Relaxed structures: Sr0.5Pb0.5Hf0.5Ti0.5O3/KTaO3 on Sr0.5Pb0.5Hf0.5Ti0.5O3(001)

Each layer is strained to the substrate's lattice, and an alloy is one ordered cell. In a superlattice, the layers' middles were held while the interfaces relaxed.

Bulk Sr0.5Pb0.5Hf0.5Ti0.5O3, strained in its (001) plane, started from a⁻a⁻c⁻ tilts (Sr0.5Pb0.5Hf0.5Ti0.5O3), relaxed in r2SCAN:
{"group": "P-1", "cell": {"a": 5.67, "b": 5.67, "c": 8.047, "alpha": 90.05, "beta": 90.34, "gamma": 90.0}, "sites": [["Hf", "1a", 0, 0, 0], ["Hf", "1h", 0.5, 0.5, 0.5], ["O", "2i", 0.0276, 0.9719, 0.7436], ["O", "2i", 0.2117, 0.275, 0.5022], ["O", "2i", 0.2238, 0.7105, 0.0228], ["O", "2i", 0.2673, 0.7811, 0.4746], ["O", "2i", 0.2854, 0.2283, 0.9968], ["O", "2i", 0.4756, 0.5299, 0.7566], ["Pb", "2i", 0.4921, 0.9944, 0.7519], ["Sr", "2i", 0.0022, 0.5013, 0.7478], ["Ti", "1b", 0, 0, 0.5], ["Ti", "1e", 0.5, 0.5, 0]]}

Bulk KTaO3, strained in its (001) plane, started from a⁻a⁻c⁻ tilts (KTaO3), relaxed in r2SCAN:
{"group": "P4/mmm", "cell": {"a": 4.009, "c": 3.983}, "sites": [["K", "1d", 0.5, 0.5, 0.5], ["O", "1b", 0, 0, 0.5], ["O", "2f", 0, 0.5, 0], ["Ta", "1a", 0, 0, 0]]}

A superlattice of the two layers (6 Hf, 11 K, 72 O, 6 Pb, 7 Sr, 11 Ta and 7 Ti atoms), relaxed in r2SCAN:
120
Lattice="5.67 0 0 0 5.67 0 -0.0422 -0.0321 47.9641" pbc="T T T"
Ta 0.018 0.089 0.03
Ti 2.896 2.934 0.046
K 2.841 0.034 1.985
O 2.823 2.822 1.986
K 0.018 2.869 1.975
O 0.021 5.639 1.986
Ta 0.007 0.06 3.997
O 1.416 1.396 3.982
O 4.261 1.396 3.97
Ta 2.841 2.898 3.957
O 1.422 4.236 3.985
O 4.257 4.234 3.976
K 2.838 0.014 5.975
K 0.002 2.849 5.974
O 2.839 2.824 5.975
O -0.001 5.661 5.974
Ta 0 0 7.967
O 1.418 1.417 7.967
O 4.253 1.418 7.967
Ta 2.835 2.835 7.967
O 1.417 4.252 7.967
O 4.252 4.253 7.967
O 0 0 9.958
K 2.835 0 9.958
K 0 2.835 9.958
O 2.835 2.835 9.958
Ta 0 0 11.95
O 1.418 1.417 11.95
O 4.253 1.418 11.95
Ta 2.835 2.835 11.95
O 1.417 4.252 11.95
O 4.252 4.253 11.95
O 0 0 13.942
K 2.835 0 13.942
K 0 2.835 13.942
O 2.835 2.835 13.942
Ta 0.056 0.001 15.921
O 1.4 1.417 15.924
O 4.239 1.418 15.937
Ta 2.888 2.835 15.941
O 1.402 4.255 15.928
O 4.239 4.252 15.941
O 0.014 0.005 17.919
K 2.855 0.004 17.904
K 0.023 2.839 17.919
O 2.803 2.827 17.92
Ta 0.026 0.013 19.901
O 4.235 1.396 19.905
Ta 2.874 2.852 19.945
O 4.236 4.265 19.884
O 1.439 1.387 19.988
O 1.436 4.272 19.963
O 5.557 5.64 21.848
O 2.918 2.856 21.87
Sr 2.86 0.015 21.987
K 0.005 2.846 21.97
O 1.515 1.416 23.785
O 1.56 4.278 23.82
Hf 0.01 0.027 23.931
Ti 2.782 2.829 23.943
O 4.177 1.39 23.99
O 4.258 4.189 24.083
Sr 2.815 -0.003 25.892
O 2.685 2.788 25.864
Pb 5.53 2.977 25.873
O 0.219 5.612 25.981
O 4.386 4.143 27.702
O 4.147 1.209 27.79
Ti 5.64 0.04 27.927
Hf 2.8 2.837 27.933
O 1.299 1.411 28.135
O 1.49 4.373 28.093
Sr 2.797 0.057 29.93
Pb -0.02 2.956 29.906
O 5.378 5.536 29.874
O 3.109 2.844 29.981
O 1.36 1.524 31.682
O 1.559 4.323 31.761
Hf -0.016 -0.012 31.93
Ti 2.819 2.823 31.93
O 4.078 1.323 32.099
O 4.277 4.122 32.178
O 2.538 2.795 33.88
Pb 5.621 2.775 33.936
Sr 2.829 5.6 33.932
O 0.262 0.05 33.988
O 4.348 4.192 35.692
O 4.154 1.249 35.767
Ti -0.023 -0.017 35.939
Hf 2.812 2.818 35.939
O 1.47 4.386 36.11
O 1.277 1.443 36.185
Sr 2.796 0.035 37.945
Pb 0.003 2.86 37.941
O 5.363 5.586 37.889
O 3.086 2.841 37.997
O 1.334 1.511 39.733
O 1.524 4.297 39.804
Hf -0.034 0.015 39.937
Ti 2.841 2.832 39.949
O 4.032 1.288 40.092
O 4.252 4.109 40.16
O 2.559 2.774 41.918
Sr 2.829 -0.009 41.967
Pb 0.06 2.972 41.998
O 0.179 5.553 42.021
O 4.369 1.398 43.883
O 4.098 4.378 43.87
Ti 0.011 0.017 43.964
Hf 2.845 2.802 43.982
O 1.531 1.113 44.079
O 1.181 4.045 44.069
Sr 2.858 0.013 46.027
O 2.809 2.767 46.043
Pb 0.106 2.981 46.023
O 5.543 5.519 45.981
O 1.378 1.326 47.886
O 4.197 1.327 47.939
O 1.378 4.183 47.862
O 4.186 4.184 47.949
